Relaxed surfaces of CsN3O3Zr4 (P21/m)

Miller indices refer to the conventional cell with roughly a = 5.7 Å, b = 6.5 Å, c = 9.8 Å, beta = 101.1°. A slab's termination, or an adsorbate's site, needn't be the most stable one. Unless it was free, the lattice is the bulk crystal's, which may come from another functional.

A (001) slab (2 Cs, 6 N, 6 O and 8 Zr atoms), relaxed in r2SCAN:
22
Lattice="5.6169 0 0 0 6.4974 0 0 0 26.2161" pbc="T T F"
Cs 1.876 1.624 8.412
N 5.454 1.624 10.702
O 2.586 3.25 10.717
O 2.586 6.496 10.717
O 5.429 4.873 10.756
Zr 0.706 0.031 11.722
Zr 0.706 3.218 11.722
Zr 3.61 1.624 11.79
Zr 3.548 4.873 11.767
N 4.483 0 13.108
N 1.65 1.624 13.106
N 4.483 3.249 13.108
N 1.7 4.873 13.11
Zr 5.419 1.624 14.449
Zr 5.357 4.873 14.426
Zr 2.643 3.28 14.494
Zr 2.643 6.466 14.494
O 0.764 0.002 15.499
O 3.538 1.624 15.46
O 0.764 3.247 15.499
N 3.512 4.873 15.514
Cs 1.474 4.873 17.804

A (001) slab with CO added as an adsorbate (1 C, 2 Cs, 6 N, 7 O and 8 Zr atoms), relaxed in r2SCAN with the first 17 atoms held:
24
Lattice="5.6169 0 0 0 6.4974 0 0 0 26.2161" pbc="T T F"
Cs 1.876 1.624 7.162
N 5.454 1.624 9.452
O 2.586 3.25 9.467
O 5.429 4.873 9.506
O 2.586 6.496 9.467
Zr 0.706 0.031 10.472
Zr 3.61 1.624 10.54
Zr 0.706 3.218 10.472
Zr 3.548 4.873 10.517
N 4.483 0 11.858
N 1.65 1.624 11.856
N 4.483 3.249 11.858
N 1.7 4.873 11.86
Zr 5.419 1.624 13.199
Zr 2.643 3.28 13.244
Zr 5.357 4.873 13.176
Zr 2.643 6.466 13.244
O 0.774 0.005 14.246
O 3.543 1.624 14.204
O 0.773 3.243 14.245
N 3.52 4.873 14.255
Cs 1.467 4.881 16.591
C 1.858 6.188 19.902
O 1.91 0.157 20.937
